Relaxed crystal structures

Mn2FeO6 (P-421m), relaxed in r2SCAN+U:
{"group": "P-42_1m", "cell": {"a": 4.434, "c": 8.665}, "sites": [["Mn", "2c", 0, 0.5, 0.0816], ["Mn", "2c", 0, 0.5, 0.7514], ["Fe", "2c", 0, 0.5, 0.4153], ["O", "4e", 0.1875, 0.6875, 0.5847], ["O", "4e", 0.1953, 0.6953, 0.9167], ["O", "4e", 0.1961, 0.6961, 0.2472]]}

Fe7O12 (R-3), relaxed in r2SCAN+U:
{"group": "R-3", "cell": {"a": 4.97, "c": 26.71}, "sites": [["Fe", "3a", 0, 0, 0], ["Fe", "6c", 0, 0, 0.1525], ["Fe", "6c", 0, 0, 0.259], ["Fe", "6c", 0, 0, 0.4157], ["O", "18f", 0.3389, 1.0057, 0.0432], ["O", "18f", 0.3737, 0.349, 0.1242]]}

Mn2Fe5O12 (R-3), relaxed in r2SCAN+U:
{"group": "R-3", "cell": {"a": 4.966, "c": 26.504}, "sites": [["Fe", "3a", 0, 0, 0], ["Fe", "6c", 0, 0, 0.1519], ["Mn", "6c", 0, 0, 0.2582], ["Fe", "6c", 0, 0, 0.4144], ["O", "18f", 0.3457, 1.01, 0.0423], ["O", "18f", 0.3734, 0.3468, 0.1233]]}

Mn2Fe5O12 (P1), relaxed in r2SCAN+U:
{"group": "P1", "cell": {"a": 4.915, "b": 4.923, "c": 9.383, "alpha": 89.36, "beta": 74.59, "gamma": 119.35}, "sites": [["Fe", "1a", 0.996, 0.998, 0.006], ["Fe", "1a", 0.5176, 0.261, 0.2213], ["Fe", "1a", 0.1618, 0.592, 0.2498], ["Fe", "1a", 0.7017, 0.8582, 0.457], ["Fe", "1a", 0.3098, 0.166, 0.5431], ["Mn", "1a", 0.4861, 0.751, 0.7744], ["Mn", "1a", 0.8312, 0.4226, 0.7563], ["O", "1a", 0.2315, 0.9525, 0.1288], ["O", "1a", 0.9106, 0.295, 0.1306], ["O", "1a", 0.5768, 0.6243, 0.1304], ["O", "1a", 0.1259, 0.2318, 0.376], ["O", "1a", 0.4072, 0.9114, 0.3748], ["O", "1a", 0.7298, 0.5155, 0.383], ["O", "1a", 0.7437, 0.0565, 0.8691], ["O", "1a", 0.0784, 0.6978, 0.8683], ["O", "1a", 0.4388, 0.3932, 0.8689], ["O", "1a", 0.878, 0.7797, 0.6367], ["O", "1a", 0.6003, 0.116, 0.6363], ["O", "1a", 0.263, 0.5032, 0.6359]]}

MnO2 (P-31m), relaxed in r2SCAN+U:
{"group": "P-31m", "cell": {"a": 4.733, "c": 4.195}, "sites": [["Mn", "1a", 0, 0, 0], ["Mn", "2d", "1/3", "2/3", 0.5], ["O", "6k", 0.3373, 0, 0.2533]]}

Mn2FeO6 (P2), relaxed in r2SCAN+U:
{"group": "P2", "cell": {"a": 4.313, "b": 8.187, "c": 4.749, "beta": 90.57}, "sites": [["Mn", "1a", 0, 0, 0], ["Fe", "1b", 0, 0.1853, 0.5], ["Fe", "1c", 0.5, 0.3338, 0], ["Mn", "1b", 0, 0.5312, 0.5], ["Mn", "1c", 0.5, 0.6789, 0], ["Mn", "1d", 0.5, 0.859, 0.5], ["O", "2e", 0.2395, 0.0223, 0.3293], ["O", "2e", 0.2301, 0.1653, 0.8248], ["O", "2e", 0.2258, 0.3505, 0.3534], ["O", "2e", 0.2632, 0.5159, 0.8311], ["O", "2e", 0.2583, 0.6938, 0.3283], ["O", "2e", 0.2649, 0.846, 0.8258]]}

Mn2FeO6 (P1), relaxed in r2SCAN+U:
{"group": "P1", "cell": {"a": 6.987, "b": 5.771, "c": 4.533, "alpha": 90.06, "beta": 92.1, "gamma": 77.99}, "sites": [["Fe", "1a", 0, 0, 0], ["Fe", "1a", 0.3214, 0.1732, 0.5266], ["Mn", "1a", 0.0044, 0.4999, 0.0009], ["Mn", "1a", 0.3227, 0.6715, 0.5287], ["Mn", "1a", 0.6892, 0.8278, 0.4771], ["Mn", "1a", 0.689, 0.3296, 0.4766], ["O", "1a", 0.208, 0.9551, 0.3307], ["O", "1a", 0.206, 0.4482, 0.3133], ["O", "1a", 0.8051, 0.0498, 0.6721], ["O", "1a", 0.8032, 0.5511, 0.6934], ["O", "1a", 0.1364, 0.2244, 0.8101], ["O", "1a", 0.1364, 0.7059, 0.8168], ["O", "1a", 0.8753, 0.2915, 0.1869], ["O", "1a", 0.8766, 0.7715, 0.193], ["O", "1a", 0.4599, 0.8906, 0.7161], ["O", "1a", 0.4625, 0.3836, 0.712], ["O", "1a", 0.547, 0.1141, 0.2882], ["O", "1a", 0.5464, 0.615, 0.2932]]}

Mn2FeO6 (Pc), relaxed in r2SCAN+U:
{"group": "Pc", "cell": {"a": 7.468, "b": 4.33, "c": 5.35, "beta": 103.34}, "sites": [["Mn", "2a", 0, 0.2503, 0], ["Mn", "2a", 0.331, 0.2501, 0.8193], ["Fe", "2a", 0.6644, 0.246, 0.2056], ["O", "2a", 0.1084, 0.0304, 0.769], ["O", "2a", 0.2197, 0.4781, 0.0435], ["O", "2a", 0.4421, 0.0096, 0.1059], ["O", "2a", 0.5476, 0.4767, 0.9208], ["O", "2a", 0.7799, 0.0195, 0.9569], ["O", "2a", 0.8884, 0.4734, 0.229]]}

Mn2FeO6 (P1), relaxed in r2SCAN+U:
{"group": "P1", "cell": {"a": 5.36, "b": 7.458, "c": 4.322, "alpha": 89.9, "beta": 90.43, "gamma": 77.65}, "sites": [["Fe", "1a", 0, 0, 0], ["Fe", "1a", 0.1928, 0.3402, -0.0043], ["Mn", "1a", 0.5007, 0.0025, 0.4993], ["Mn", "1a", 0.6901, 0.3383, 0.5041], ["Mn", "1a", 0.8041, 0.6681, 0.0007], ["Mn", "1a", 0.3077, 0.6701, 0.4909], ["O", "1a", 0.2412, 0.1232, 0.2166], ["O", "1a", 0.7352, 0.117, 0.3026], ["O", "1a", 0.9019, 0.4491, 0.2335], ["O", "1a", 0.4034, 0.4487, 0.263], ["O", "1a", 0.03, 0.7719, 0.2368], ["O", "1a", 0.5267, 0.7835, 0.257], ["O", "1a", 0.7575, 0.8866, 0.7785], ["O", "1a", 0.2664, 0.8895, 0.6983], ["O", "1a", 0.0983, 0.5555, 0.7658], ["O", "1a", 0.5986, 0.5584, 0.7277], ["O", "1a", 0.9679, 0.2326, 0.761], ["O", "1a", 0.4704, 0.2255, 0.7407]]}
